Relaxed crystal structures

NaLaMgH6 (P3), relaxed in r2SCAN:
{"group": "P3", "cell": {"a": 5.387, "c": 3.969}, "sites": [["Na", "1a", 0, 0, 0], ["La", "1b", "1/3", "2/3", 0.4759], ["Mg", "1c", "2/3", "1/3", 0.7958], ["H", "3d", 0.0462, 0.4585, 0.9745], ["H", "3d", 0.3339, 0.2243, 0.5027]]}
